Relaxed structures from a DFT study of these cases:
- W on Ga's site with added H near the interface of amorphous SiO2 on amorphous InGaZnO4
- W on Ga's site near the interface of amorphous SiO2 on amorphous InGaZnO4

They can include metastable forms and reference structures, such as a clean host or a free molecule. Learned potentials proposed many of the starting structures, and made any amorphous part.

A periodic cell (Ga19In20O150Si35WZn20, net moment 1 μB), relaxed in r2SCAN:
245
Lattice="11 0 0 0 11 0 0 0 26.3236" pbc="T T T"
O 4.751 10.294 0.033
Si 9.315 10.05 0.112
O 7.623 9.96 0.154
O 9.785 0.521 0.422
O 6.732 1.88 0.393
Zn 8.854 2.115 0.543
Zn 0.451 5.787 0.532
O 1.548 7.475 0.479
O 4.642 3.723 0.566
Ga 6.282 0.142 0.721
O 2.159 2.473 0.703
O 2.105 10.402 0.789
In 5.38 5.795 0.924
O 9.552 6.015 0.978
O 6.591 7.493 1.152
O 9.973 9.015 1.206
Zn 3.031 3.838 1.937
In 8.576 7.537 1.881
Ga 0.948 8.713 1.872
O 9.071 3.225 2.113
O 1.098 4.703 2.117
In 1.929 0.979 2.185
O 6.082 10.762 2.489
O 4.284 5.388 2.682
Zn 4.654 9.334 2.686
Ga 10.724 3.578 2.786
O 2.736 8.431 2.819
O 0.038 7.445 3.068
O 0.757 10.22 3.13
O 6.032 2.837 3.156
O 0.467 1.992 3.302
Zn 7.881 2.4 3.348
O 3.541 10.905 3.317
O 3.168 2.517 3.434
O 8.138 8.47 3.715
Ga 5.555 4.499 3.772
Zn 0.914 5.861 3.762
Zn 3.678 6.973 3.755
O 7.011 5.646 3.894
Zn 7.425 10.245 3.858
In 5.069 1.185 4
Ga 2.279 9.815 4.137
O 8.576 0.796 4.19
O 5.135 8.208 4.286
O 10.437 4.51 4.438
In 10.657 0.566 4.618
In 9.986 8.148 4.704
Zn 6.82 7.366 4.909
O 2.39 6.162 4.99
Ga 2.596 2.176 5.163
In 8.442 4.839 5.214
O 6.215 10.877 5.3
O 1.76 0.54 5.396
O 4.776 4.584 5.447
O 7.275 3.135 5.61
O 2.689 9.009 5.714
O 10.589 9.779 5.738
O 4.293 1.866 5.925
O 8.726 6.84 5.891
Zn 5.046 9.317 5.966
Zn 10.923 3.539 6.177
O 0.196 7.039 6.237
In 7.896 1.209 6.319
O 10.095 1.797 6.3
O 1.896 3.519 6.29
Ga 3.176 4.95 6.303
Ga 1.992 7.516 6.524
Ga 5.655 3.494 6.728
O 6.279 7.916 6.935
O 9.564 4.712 7.198
In 2.035 10.473 7.261
O 3.033 6.342 7.49
O 8.208 10.498 7.509
W 9.958 6.551 7.553
Zn 10.053 9.899 7.575
O 4.293 10.125 7.603
Ga 4.531 0.954 7.681
O 6.164 1.805 7.655
O 6.601 4.903 7.678
O 4.029 3.879 7.905
Ga 7.433 8.91 7.939
O 2.773 1.243 8.239
O 1.579 8.575 8.172
Zn 10.368 1.653 8.328
O 9.182 8.051 8.307
Zn 5.669 6.585 8.372
O 8.51 2.234 8.501
Ga 2.408 3.02 8.451
O 0.345 10.978 8.459
Ga 7.874 3.981 8.669
O 0.569 3.202 8.791
O 0.332 6.053 8.815
In 2.322 6.976 9.434
Ga 6.828 1.453 9.457
O 4.38 7.638 9.497
O 5.047 0.713 9.745
O 6.866 9.123 9.666
Zn 4.827 4.124 9.841
Ga 10.745 4.519 9.778
O 8.933 5.062 9.781
In 4.759 9.618 9.809
O 6.615 3.295 9.979
Zn 0.937 9.689 10.002
O 3.132 3.063 10.255
O 6.274 6.106 10.443
O 3.478 5.581 10.618
O 2.828 10.136 10.776
O 10.32 10.407 10.841
O 7.702 0.739 10.921
In 3.144 1.15 10.98
In 8.382 9.68 10.982
O 1.362 8.02 11.072
Ga 7.927 5.887 11.215
Ga 4.785 6.746 11.347
O 9.787 2.655 11.382
O 0.531 5.003 11.366
Zn 2.367 4.274 11.557
O 8.965 7.339 11.668
Ga 10.57 0.988 11.792
In 7.743 2.688 11.862
O 1.27 1.675 11.97
O 4.769 8.531 12.048
O 5.709 2.551 12.389
In 0.137 6.952 12.367
O 7.632 4.684 12.586
Zn 10.584 3.897 12.692
In 2.69 8.973 12.744
O 7.585 9.508 12.896
O 3.596 1.135 13.066
O 4.563 5.749 13.104
O 9.915 0.134 13.376
O 2.182 6.906 13.404
O 2.436 4.205 13.489
Ga 5.752 9.224 13.547
Si 5.094 1.566 13.561
Zn 8.51 7.908 13.579
O 5.922 0.165 13.674
O 10.221 5.566 13.675
O 10.4 8.463 13.675
Zn 7.899 0.247 13.774
O 1.362 10.238 13.75
In 5.948 4.248 13.907
Si 3.106 5.658 13.916
In 1.893 2.041 14.005
O 8.208 2.151 14.036
Si 10.821 9.964 14.116
O 10.846 2.719 14.181
O 6.614 7.751 14.396
O 4.066 9.235 14.519
O 5.073 2.561 14.807
Si 9.451 2.597 15.011
Si 9.748 5.509 15.22
O 8.641 6.703 15.435
O 3.414 5.682 15.506
O 9.082 4.08 15.562
O 6.372 5.304 15.555
Si 6.981 6.753 15.634
O 10.35 10.097 15.678
O 2.084 2.049 15.986
O 0.036 5.741 16.147
Si 4.036 9.71 16.088
O 9.689 1.597 16.252
O 5.37 10.601 16.282
O 2.727 10.547 16.5
O 7.883 10.787 16.463
Si 9.487 0.044 16.656
Si 3.58 5.138 17.029
O 6.621 7.436 17.048
Si 2.458 1.028 17.146
O 4.388 3.764 17.077
O 4.187 8.48 17.111
Si 6.498 0.201 17.245
O 6.306 1.8 17.385
O 2.081 4.962 17.64
Si 0.572 5.537 17.646
Si 4.96 2.544 17.937
Si 5.234 7.525 17.887
O 3.784 1.434 18.007
O 4.436 6.133 17.987
O 1.261 0.947 18.231
O 9.919 10.768 18.177
O 0.563 7.018 18.305
O 10.572 4.562 18.474
O 6.453 10.552 18.729
Si 10.909 0.718 19.053
O 10.057 2.076 19.279
O 5.719 8.098 19.332
O 5.37 3.096 19.412
O 2.602 8.131 19.621
Si 10.327 3.589 19.744
Si 1.161 7.396 19.743
Si 5.866 9.622 19.909
O 3.121 3.994 20.4
O 4.346 9.985 20.359
O 0.258 0.039 20.467
O 0.167 8.402 20.526
O 1.363 6.035 20.578
O 0.65 3.523 20.656
Si 4.702 3.851 20.658
O 9.101 4.132 20.677
O 5.246 5.369 20.858
Si 3.331 8.847 20.888
Si 1.783 4.565 21.073
O 6.749 9.78 21.244
Si 0.602 9.738 21.348
O 2.175 9.607 21.726
O 4.046 7.671 21.763
O 4.952 3.011 22.016
Si 5.01 6.408 22.074
Si 8.815 3.966 22.261
O 6.48 6.953 22.418
O 7.531 3.031 22.51
O 1.937 4.671 22.67
O 10.817 9.83 22.734
O 8.898 8.032 22.845
Si 6.749 10.359 22.779
O 6.072 0.828 22.852
Si 6.102 2.426 22.984
O 10.156 3.41 22.968
O 8.537 5.402 23.018
O 8.323 10.593 23.136
Si 7.851 6.875 23.227
O 4.375 5.554 23.328
Si 9.431 9.461 23.43
O 6.059 9.355 23.815
Si 2.923 5.039 23.881
O 5.776 2.876 24.509
Si 10.567 3.422 24.541
O 2.338 6.333 24.681
O 0.738 2.338 24.788
O 2.971 3.683 24.783
O 7.572 6.915 24.834
O 2.834 9.071 25.039
O 9.709 9.376 25.011
O 2.981 0.9 25.095
O 10.895 4.913 25.136
O 9.129 3.145 25.283
Si 2.243 2.347 25.408
In 8.699 5.241 25.625
In 6.159 8.448 25.62
Si 2.745 7.558 25.666
Si 3.151 10.456 25.869
Si 5.949 3.197 26.085
O 4.294 7.251 26.138
O 6.869 4.542 26.31

A periodic cell (Ga19In20O150Si35WZn20, net moment 1 μB), relaxed in r2SCAN:
245
Lattice="11 0 0 0 11 0 0 0 26.3236" pbc="T T T"
O 6.865 4.524 0.004
Si 9.317 10.031 0.123
O 4.75 10.272 0.054
O 7.624 9.941 0.153
O 6.72 1.857 0.384
O 9.777 0.5 0.459
Zn 0.451 5.753 0.544
O 1.536 7.449 0.508
Zn 8.837 2.092 0.568
O 4.637 3.708 0.578
Ga 6.284 0.121 0.733
O 2.149 2.444 0.717
O 2.109 10.386 0.803
In 5.388 5.781 0.947
O 9.554 5.982 1.004
O 6.613 7.468 1.17
O 9.972 8.984 1.208
Zn 3.032 3.808 1.942
In 8.599 7.505 1.929
Ga 0.919 8.676 1.909
O 1.092 4.665 2.13
In 1.929 0.948 2.202
O 9.069 3.173 2.152
O 6.093 10.727 2.499
O 4.281 5.36 2.693
Zn 4.649 9.299 2.691
Ga 10.723 3.535 2.81
O 2.703 8.391 2.844
O 10.986 7.421 3.113
O 0.766 10.208 3.129
O 6.041 2.798 3.158
O 3.546 10.859 3.332
O 0.491 1.97 3.362
Zn 7.891 2.368 3.418
O 3.187 2.479 3.435
Ga 5.561 4.463 3.764
Zn 0.895 5.834 3.757
Zn 3.666 6.941 3.769
O 8.147 8.422 3.765
O 7.019 5.606 3.895
Zn 7.425 10.195 3.88
In 5.076 1.147 3.995
O 8.59 0.732 4.21
Ga 2.273 9.777 4.16
O 5.134 8.166 4.276
O 10.421 4.49 4.447
In 10.668 0.486 4.63
In 9.95 8.026 4.822
Zn 6.808 7.318 4.928
O 2.363 6.13 4.994
Ga 2.606 2.145 5.161
In 8.434 4.832 5.258
O 6.204 10.845 5.31
O 1.795 0.5 5.41
O 4.778 4.556 5.436
O 7.308 3.081 5.591
O 2.722 8.951 5.726
O 10.731 9.666 5.725
O 4.314 1.852 5.932
O 8.665 6.79 6
Zn 5.038 9.281 5.963
Zn 10.935 3.492 6.141
In 7.913 1.152 6.34
O 10.114 1.749 6.285
O 1.904 3.478 6.3
Ga 3.179 4.922 6.299
O 0.157 6.902 6.358
Ga 1.951 7.473 6.523
Ga 5.663 3.45 6.703
O 6.256 7.889 6.928
O 9.567 4.595 7.21
In 2.102 10.437 7.263
O 8.324 10.364 7.355
O 3.03 6.315 7.483
O 6.619 4.854 7.638
Zn 10.163 9.779 7.564
O 4.313 10.124 7.611
Ga 4.572 0.949 7.681
O 6.199 1.789 7.681
W 9.992 6.389 7.749
O 4.042 3.857 7.89
Ga 7.508 8.827 7.874
O 1.56 8.535 8.166
O 2.83 1.225 8.299
Zn 10.414 1.61 8.281
Zn 5.662 6.569 8.336
O 9.236 7.983 8.364
O 0.405 10.953 8.411
O 8.533 2.154 8.51
Ga 2.414 3.009 8.452
Ga 7.942 3.947 8.586
O 0.592 3.138 8.838
O 0.342 5.918 8.965
In 2.317 6.93 9.423
Ga 6.882 1.46 9.537
O 4.367 7.657 9.474
O 6.91 9.193 9.575
O 8.974 5.1 9.701
O 5.127 0.702 9.792
Zn 4.881 4.123 9.784
In 4.802 9.616 9.795
O 6.688 3.328 9.959
Zn 0.978 9.696 9.964
Ga 10.688 4.208 10.073
O 3.182 3.08 10.251
O 6.302 6.179 10.356
O 3.561 5.584 10.578
O 10.328 10.427 10.726
O 2.853 10.138 10.764
In 3.177 1.155 10.908
In 8.444 9.611 10.893
O 1.389 8.039 11.045
O 7.816 0.81 11.055
Ga 7.949 5.95 11.113
O 9.864 2.786 11.166
Ga 4.817 6.793 11.297
O 0.624 5.006 11.448
Ga 10.528 1.067 11.6
Zn 2.515 4.306 11.562
O 8.992 7.389 11.594
In 7.84 2.893 11.833
O 1.27 1.583 11.898
O 4.795 8.564 12.024
In 0.11 6.995 12.274
O 5.76 2.613 12.351
O 7.598 4.849 12.552
In 2.709 9.009 12.699
O 7.557 9.489 12.769
O 3.633 1.154 12.998
O 4.55 5.833 13.094
O 9.915 0.198 13.221
Zn 0.363 4.133 13.184
Zn 7.874 0.362 13.306
O 2.176 7.047 13.432
Si 5.121 1.623 13.511
O 2.369 4.382 13.493
Zn 8.485 7.942 13.546
Ga 5.758 9.287 13.526
O 5.941 0.21 13.626
O 10.376 8.526 13.57
O 10.29 5.675 13.708
O 1.321 10.304 13.778
O 8.229 2.214 13.892
In 5.927 4.308 13.874
Si 3.103 5.798 13.925
In 1.767 1.463 13.973
Si 10.731 10.023 14.03
O 10.884 2.621 14.157
O 6.622 7.857 14.434
O 4.049 9.311 14.49
O 5.104 2.603 14.767
Si 9.438 2.609 14.915
Si 9.737 5.564 15.219
O 8.634 6.753 15.422
O 9.097 4.104 15.455
O 6.366 5.368 15.516
O 3.415 5.785 15.514
Si 6.974 6.813 15.638
O 10.231 10.15 15.571
O 2.128 1.99 15.866
Si 4.027 9.734 16.078
O 9.575 1.622 16.182
O 0.001 5.742 16.186
O 5.333 10.654 16.284
O 2.702 10.536 16.525
Si 9.418 0.073 16.621
O 7.836 10.757 16.585
O 4.389 3.812 17.032
Si 3.573 5.184 17.018
Si 2.463 1.054 17.112
O 6.626 7.442 17.079
O 4.196 8.483 17.07
Si 6.45 0.236 17.279
O 6.297 1.844 17.377
O 2.076 4.968 17.623
Si 0.561 5.525 17.671
Si 4.952 2.597 17.908
Si 5.225 7.547 17.894
O 3.776 1.486 17.969
O 4.42 6.159 18.004
O 9.984 10.783 18.097
O 1.258 1.065 18.186
O 0.545 7.003 18.334
O 10.581 4.532 18.497
O 6.33 10.627 18.778
Si 10.93 0.731 19.01
O 10.038 2.054 19.297
O 5.679 8.138 19.339
O 5.342 3.146 19.389
O 2.569 8.107 19.669
Si 10.322 3.563 19.768
Si 1.124 7.378 19.78
Si 5.799 9.653 19.943
O 0.322 0.011 20.392
O 3.102 4.015 20.414
O 4.282 9.982 20.422
O 0.121 8.386 20.547
O 1.305 6.014 20.616
O 0.642 3.49 20.685
Si 4.685 3.868 20.658
O 9.095 4.113 20.693
O 5.234 5.38 20.877
Si 3.289 8.823 20.943
Si 1.759 4.551 21.103
Si 0.569 9.736 21.34
O 6.7 9.79 21.27
O 4.022 7.655 21.809
O 2.121 9.561 21.783
O 4.944 3.007 22.002
Si 4.997 6.4 22.109
Si 8.802 3.951 22.277
O 6.467 6.949 22.45
O 7.515 3.018 22.521
O 1.926 4.658 22.698
O 10.737 9.903 22.689
Si 6.693 10.353 22.812
O 6.023 0.826 22.881
O 8.883 8.036 22.86
Si 6.079 2.425 22.99
O 10.138 3.389 22.989
O 8.531 5.395 23.022
Si 7.848 6.867 23.243
O 8.26 10.586 23.189
O 4.369 5.531 23.354
Si 9.397 9.476 23.439
O 6.001 9.342 23.84
Si 2.917 5.016 23.909
O 5.757 2.89 24.511
Si 10.556 3.399 24.56
O 2.34 6.305 24.721
O 0.727 2.313 24.802
O 2.962 3.654 24.8
O 7.578 6.903 24.851
O 9.726 9.387 25.011
O 2.978 0.875 25.103
O 10.889 4.892 25.148
O 2.83 9.044 25.062
O 9.122 3.127 25.311
Si 2.234 2.318 25.422
In 8.695 5.226 25.648
In 6.16 8.429 25.643
Si 2.74 7.537 25.701
Si 3.151 10.434 25.885
Si 5.939 3.183 26.092
O 4.29 7.238 26.179

A periodic cell (Ga19In20O150Si35WZn20, charge +2, net moment 1 μB), relaxed in r2SCAN:
245
Lattice="11 0 0 0 11 0 0 0 26.3236" pbc="T T T"
O 6.878 4.512 0.025
Si 9.326 10.045 0.136
O 4.732 10.241 0.113
O 7.631 9.919 0.188
O 6.711 1.848 0.406
O 9.763 0.504 0.545
Zn 0.436 5.759 0.542
O 1.545 7.435 0.526
Zn 8.83 2.102 0.561
O 4.645 3.714 0.592
Ga 6.285 0.106 0.732
O 2.159 2.435 0.732
O 2.082 10.353 0.82
In 5.388 5.77 0.919
O 9.53 5.992 1.001
O 6.572 7.481 1.187
O 9.992 8.982 1.208
Zn 3.044 3.8 1.933
In 8.569 7.541 1.86
Ga 0.94 8.697 1.877
O 1.091 4.66 2.138
In 1.922 0.945 2.199
O 9.076 3.171 2.167
O 6.094 10.729 2.509
O 4.308 5.369 2.696
Zn 4.65 9.305 2.668
Ga 10.727 3.534 2.815
O 2.756 8.397 2.835
O 0.046 7.436 3.119
O 0.775 10.204 3.142
O 6.046 2.788 3.176
O 3.545 10.869 3.335
O 0.507 1.977 3.384
Zn 7.893 2.356 3.399
O 3.194 2.486 3.441
Zn 0.917 5.834 3.744
O 8.159 8.426 3.722
Ga 5.564 4.455 3.767
Zn 3.69 6.944 3.775
O 7.02 5.592 3.913
Zn 7.434 10.196 3.869
In 5.074 1.141 3.998
Ga 2.287 9.767 4.149
O 8.591 0.737 4.219
O 5.156 8.178 4.298
O 10.412 4.492 4.449
In 10.674 0.487 4.626
In 9.959 8.02 4.782
Zn 6.833 7.325 4.919
O 2.379 6.122 4.988
Ga 2.602 2.132 5.156
In 8.436 4.835 5.266
O 6.224 10.851 5.308
O 1.789 0.491 5.416
O 4.779 4.551 5.438
O 7.313 3.092 5.591
O 2.688 8.943 5.719
O 10.646 9.679 5.716
O 4.309 1.843 5.925
O 8.658 6.804 5.953
Zn 5.067 9.287 5.971
Zn 10.94 3.497 6.142
In 7.926 1.171 6.338
O 10.126 1.752 6.278
O 1.904 3.473 6.287
Ga 3.179 4.912 6.297
O 0.148 6.916 6.335
Ga 1.943 7.463 6.519
Ga 5.662 3.454 6.705
O 6.281 7.907 6.957
O 9.578 4.62 7.183
In 2.095 10.427 7.262
O 8.293 10.411 7.414
O 2.991 6.292 7.485
O 6.622 4.866 7.627
Zn 10.136 9.797 7.564
O 4.304 10.118 7.589
Ga 4.558 0.944 7.679
O 6.187 1.791 7.653
W 10.004 6.4 7.742
O 4.037 3.849 7.884
Ga 7.511 8.852 7.917
O 1.558 8.535 8.157
O 2.808 1.222 8.272
Zn 10.408 1.615 8.282
O 9.238 8.003 8.327
Ga 2.407 3.003 8.448
Zn 5.707 6.582 8.367
O 0.393 10.95 8.405
O 8.528 2.183 8.455
Ga 7.93 3.959 8.595
O 0.585 3.154 8.821
O 0.339 5.945 8.957
In 2.322 6.94 9.421
Ga 6.861 1.468 9.485
O 4.374 7.654 9.458
O 6.908 9.17 9.62
O 5.098 0.696 9.74
O 8.983 5.094 9.692
Zn 4.871 4.109 9.797
In 4.8 9.608 9.809
O 6.672 3.323 9.936
Zn 0.953 9.693 9.97
Ga 10.669 4.169 10.1
O 3.169 3.071 10.239
O 6.306 6.166 10.353
O 3.563 5.579 10.558
O 2.847 10.131 10.748
O 10.309 10.432 10.726
In 3.167 1.149 10.908
O 7.769 0.795 10.957
O 1.381 8.037 11.025
In 8.402 9.688 10.964
O 9.832 2.735 11.122
Ga 7.952 5.921 11.127
Ga 4.822 6.78 11.305
O 0.611 4.992 11.446
Zn 2.505 4.308 11.548
Ga 10.532 1.057 11.628
O 8.969 7.376 11.603
In 7.816 2.8 11.842
O 1.272 1.575 11.886
O 4.803 8.569 12.001
O 5.736 2.584 12.32
In 0.099 6.996 12.257
O 7.606 4.778 12.524
In 2.716 9.013 12.708
O 7.587 9.512 12.855
O 3.625 1.119 12.983
O 4.573 5.826 13.066
O 9.902 0.185 13.229
Zn 0.41 4.182 13.25
O 2.2 7.043 13.391
Si 5.109 1.604 13.494
O 2.396 4.386 13.476
Ga 5.751 9.269 13.538
O 5.932 0.197 13.627
Zn 7.887 0.305 13.628
Zn 8.492 7.914 13.561
O 10.387 8.521 13.555
O 10.3 5.698 13.711
O 1.322 10.304 13.752
O 8.224 2.2 13.919
In 5.941 4.286 13.875
Si 3.129 5.805 13.911
In 1.769 1.459 13.978
Si 10.739 10.012 14.033
O 10.876 2.618 14.101
O 6.585 7.799 14.384
O 4.043 9.299 14.48
O 5.092 2.593 14.742
Si 9.459 2.623 14.914
Si 9.741 5.586 15.225
O 9.116 4.117 15.439
O 8.62 6.766 15.396
O 6.386 5.337 15.513
O 3.438 5.789 15.494
Si 6.954 6.799 15.622
O 10.241 10.147 15.57
O 2.106 2.012 15.859
Si 4.017 9.735 16.076
O 9.626 1.63 16.169
O 10.994 5.774 16.195
O 5.338 10.636 16.268
O 2.695 10.559 16.482
O 7.836 10.809 16.491
Si 9.429 0.086 16.617
O 4.385 3.808 17.014
Si 3.574 5.183 17.008
O 6.599 7.459 17.041
Si 2.444 1.064 17.104
O 4.169 8.489 17.074
Si 6.453 0.236 17.258
O 6.279 1.84 17.366
O 2.072 4.971 17.595
Si 0.563 5.54 17.68
Si 4.938 2.598 17.907
Si 5.212 7.553 17.887
O 3.756 1.49 17.961
O 4.42 6.158 17.991
O 9.941 10.797 18.105
O 1.228 1.048 18.161
O 0.561 7.011 18.349
O 10.581 4.545 18.499
O 6.379 10.604 18.747
Si 10.908 0.74 19.013
O 10.027 2.071 19.295
O 5.69 8.136 19.325
O 5.333 3.153 19.384
O 2.585 8.107 19.679
Si 10.319 3.578 19.772
Si 1.137 7.383 19.797
Si 5.82 9.652 19.926
O 0.306 0.021 20.392
O 3.103 4.02 20.419
O 4.301 9.993 20.394
O 1.312 6.019 20.637
O 0.137 8.395 20.561
O 0.64 3.494 20.686
Si 4.686 3.881 20.656
O 9.102 4.138 20.711
O 5.231 5.396 20.878
Si 3.305 8.846 20.938
Si 1.758 4.55 21.109
Si 0.581 9.752 21.34
O 6.705 9.789 21.267
O 4.042 7.686 21.82
O 2.139 9.596 21.772
O 4.955 3.028 22.006
Si 4.997 6.414 22.109
Si 8.812 3.961 22.291
O 7.527 3.03 22.541
O 6.471 6.948 22.471
O 1.923 4.635 22.71
O 10.752 9.912 22.696
Si 6.696 10.363 22.803
O 6.027 0.836 22.874
O 8.894 8.04 22.899
Si 6.086 2.433 22.986
O 10.149 3.396 23.002
O 8.538 5.395 23.079
O 8.261 10.591 23.191
Si 7.85 6.876 23.261
O 4.363 5.544 23.359
Si 9.409 9.495 23.441
Si 2.921 5 23.907
O 5.993 9.372 23.852
O 5.763 2.885 24.52
Si 10.562 3.388 24.568
O 2.332 6.273 24.746
O 0.727 2.301 24.829
O 2.973 3.638 24.811
O 7.567 6.914 24.877
O 9.742 9.438 25.02
O 2.979 0.855 25.141
O 2.826 9.026 25.076
O 10.885 4.879 25.176
O 9.121 3.118 25.313
Si 2.24 2.307 25.428
In 8.697 5.221 25.619
In 6.146 8.425 25.624
Si 2.738 7.514 25.701
Si 3.139 10.409 25.903
Si 5.945 3.177 26.093
O 4.292 7.226 26.178

A periodic cell (Ga19In20O150Si35WZn20, charge +1, net moment 2 μB), relaxed in r2SCAN:
245
Lattice="11 0 0 0 11 0 0 0 26.3236" pbc="T T T"
O 6.873 4.516 0.016
Si 9.322 10.036 0.128
O 4.739 10.254 0.09
O 7.628 9.928 0.17
O 6.715 1.851 0.395
O 9.77 0.5 0.501
Zn 0.445 5.753 0.544
O 1.541 7.439 0.52
Zn 8.833 2.096 0.566
O 4.641 3.711 0.586
Ga 6.285 0.112 0.734
O 2.155 2.437 0.727
O 2.092 10.365 0.814
In 5.391 5.774 0.935
O 9.544 5.983 1.004
O 6.597 7.472 1.18
O 9.984 8.982 1.207
Zn 3.039 3.803 1.939
In 8.589 7.521 1.898
Ga 0.932 8.687 1.893
O 1.093 4.661 2.135
In 1.926 0.945 2.203
O 9.074 3.169 2.161
O 6.096 10.726 2.506
O 4.296 5.363 2.695
Zn 4.649 9.302 2.68
Ga 10.726 3.532 2.814
O 2.728 8.394 2.841
O 0.014 7.426 3.116
O 0.771 10.205 3.138
O 6.045 2.791 3.167
O 3.546 10.863 3.334
O 0.5 1.972 3.376
Zn 7.893 2.357 3.409
O 3.192 2.482 3.44
Zn 0.906 5.833 3.75
O 8.155 8.421 3.747
Ga 5.564 4.456 3.766
Zn 3.679 6.941 3.771
O 7.021 5.598 3.904
Zn 7.429 10.192 3.878
In 5.076 1.143 3.999
O 8.592 0.73 4.218
Ga 2.281 9.772 4.157
O 5.145 8.171 4.283
O 10.418 4.49 4.449
In 10.672 0.485 4.631
In 9.957 8.021 4.805
Zn 6.819 7.319 4.923
O 2.371 6.125 4.99
Ga 2.607 2.138 5.16
In 8.435 4.83 5.261
O 6.213 10.846 5.311
O 1.794 0.496 5.414
O 4.78 4.552 5.436
O 7.31 3.084 5.592
O 2.712 8.947 5.724
O 10.697 9.669 5.722
O 4.314 1.847 5.932
O 8.665 6.793 5.978
Zn 5.049 9.282 5.966
Zn 10.94 3.494 6.141
In 7.919 1.159 6.341
O 10.121 1.751 6.282
O 1.907 3.476 6.295
Ga 3.181 4.918 6.297
O 0.156 6.906 6.347
Ga 1.949 7.469 6.521
Ga 5.663 3.45 6.705
O 6.267 7.894 6.938
O 9.571 4.603 7.198
In 2.103 10.432 7.263
O 8.314 10.381 7.377
O 3.019 6.306 7.482
O 6.622 4.859 7.632
Zn 10.154 9.785 7.565
O 4.311 10.12 7.603
Ga 4.569 0.946 7.684
O 6.196 1.79 7.672
W 9.997 6.392 7.745
O 4.042 3.854 7.888
Ga 7.509 8.838 7.888
O 1.558 8.534 8.161
O 2.823 1.224 8.29
Zn 10.414 1.612 8.281
Zn 5.678 6.574 8.347
O 9.236 7.99 8.346
Ga 2.412 3.007 8.448
O 0.404 10.952 8.404
O 8.532 2.162 8.487
Ga 7.939 3.949 8.586
O 0.591 3.146 8.827
O 0.343 5.926 8.96
In 2.319 6.933 9.42
Ga 6.877 1.461 9.521
O 4.369 7.657 9.466
O 6.91 9.186 9.59
O 8.977 5.1 9.692
O 5.118 0.699 9.771
Zn 4.878 4.115 9.79
In 4.802 9.612 9.805
O 6.684 3.325 9.947
Zn 0.969 9.694 9.965
Ga 10.683 4.196 10.08
O 3.175 3.078 10.245
O 6.303 6.176 10.351
O 3.563 5.581 10.567
O 10.319 10.43 10.715
O 2.85 10.136 10.756
In 3.169 1.153 10.904
In 8.431 9.634 10.918
O 7.798 0.802 11.025
O 1.386 8.038 11.034
O 9.848 2.766 11.134
Ga 7.95 5.943 11.112
Ga 4.818 6.788 11.3
O 0.617 5.001 11.448
Ga 10.526 1.065 11.602
Zn 2.51 4.308 11.555
O 8.983 7.389 11.59
In 7.832 2.866 11.832
O 1.267 1.579 11.886
O 4.797 8.568 12.012
O 5.75 2.609 12.334
In 0.106 6.998 12.265
O 7.602 4.829 12.537
In 2.712 9.013 12.703
O 7.565 9.495 12.795
O 3.627 1.148 12.986
O 4.56 5.834 13.08
O 9.909 0.195 13.213
Zn 0.387 4.162 13.221
Zn 7.876 0.348 13.393
O 2.186 7.048 13.412
Si 5.114 1.62 13.499
O 2.381 4.388 13.484
Ga 5.753 9.283 13.53
O 5.934 0.208 13.615
Zn 8.486 7.934 13.554
O 10.377 8.528 13.556
O 10.294 5.691 13.71
O 1.318 10.306 13.762
O 8.224 2.213 13.893
In 5.934 4.301 13.874
Si 3.115 5.805 13.918
In 1.764 1.462 13.97
Si 10.73 10.022 14.026
O 10.877 2.621 14.127
O 6.604 7.839 14.414
O 4.045 9.313 14.482
O 5.1 2.601 14.753
Si 9.442 2.616 14.909
Si 9.735 5.576 15.221
O 9.1 4.111 15.44
O 8.626 6.763 15.409
O 6.373 5.359 15.513
O 3.425 5.791 15.504
Si 6.963 6.812 15.632
O 10.227 10.152 15.562
O 2.117 2.005 15.856
Si 4.022 9.74 16.075
O 9.586 1.625 16.17
O 10.993 5.752 16.192
O 5.336 10.651 16.274
O 2.698 10.552 16.503
Si 9.419 0.079 16.617
O 7.835 10.771 16.564
O 4.392 3.817 17.021
Si 3.573 5.186 17.012
Si 2.455 1.065 17.104
O 6.612 7.451 17.064
O 4.182 8.49 17.068
Si 6.448 0.238 17.274
O 6.291 1.846 17.37
O 2.073 4.966 17.606
Si 0.561 5.528 17.676
Si 4.949 2.602 17.905
Si 5.215 7.555 17.891
O 3.769 1.493 17.958
O 4.414 6.164 17.998
O 9.978 10.789 18.093
O 1.249 1.071 18.174
O 0.552 7.003 18.342
O 10.581 4.534 18.5
O 6.335 10.627 18.771
Si 10.926 0.736 19.009
O 10.033 2.058 19.299
O 5.677 8.142 19.332
O 5.338 3.152 19.385
O 2.573 8.104 19.678
Si 10.32 3.566 19.772
Si 1.127 7.377 19.79
Si 5.8 9.656 19.94
O 0.324 0.012 20.386
O 3.102 4.019 20.417
O 4.282 9.986 20.42
O 1.304 6.014 20.629
O 0.123 8.387 20.553
O 0.641 3.489 20.689
Si 4.685 3.874 20.657
O 9.098 4.122 20.704
O 5.234 5.386 20.88
Si 3.291 8.829 20.947
Si 1.757 4.549 21.108
Si 0.571 9.741 21.338
O 6.697 9.788 21.273
O 4.028 7.665 21.819
O 2.123 9.568 21.786
O 4.95 3.015 22.003
Si 4.997 6.403 22.112
Si 8.806 3.952 22.286
O 7.521 3.018 22.534
O 6.468 6.947 22.464
O 1.925 4.645 22.706
O 10.735 9.912 22.686
Si 6.688 10.355 22.811
O 6.02 0.829 22.883
O 8.887 8.035 22.879
Si 6.081 2.427 22.989
O 10.144 3.39 22.997
O 8.532 5.39 23.054
O 8.253 10.585 23.196
Si 7.848 6.868 23.253
O 4.367 5.532 23.36
Si 9.399 9.483 23.44
Si 2.92 5.004 23.91
O 5.989 9.354 23.85
O 5.759 2.888 24.516
Si 10.559 3.391 24.566
O 2.338 6.284 24.738
O 0.727 2.304 24.819
O 2.967 3.641 24.806
O 7.574 6.907 24.866
O 9.735 9.41 25.014
O 2.978 0.861 25.125
O 2.829 9.031 25.073
O 10.887 4.883 25.162
O 9.121 3.121 25.314
Si 2.236 2.309 25.428
In 8.697 5.222 25.634
In 6.155 8.425 25.637
Si 2.741 7.522 25.705
Si 3.144 10.417 25.898
Si 5.942 3.179 26.093
O 4.293 7.23 26.183
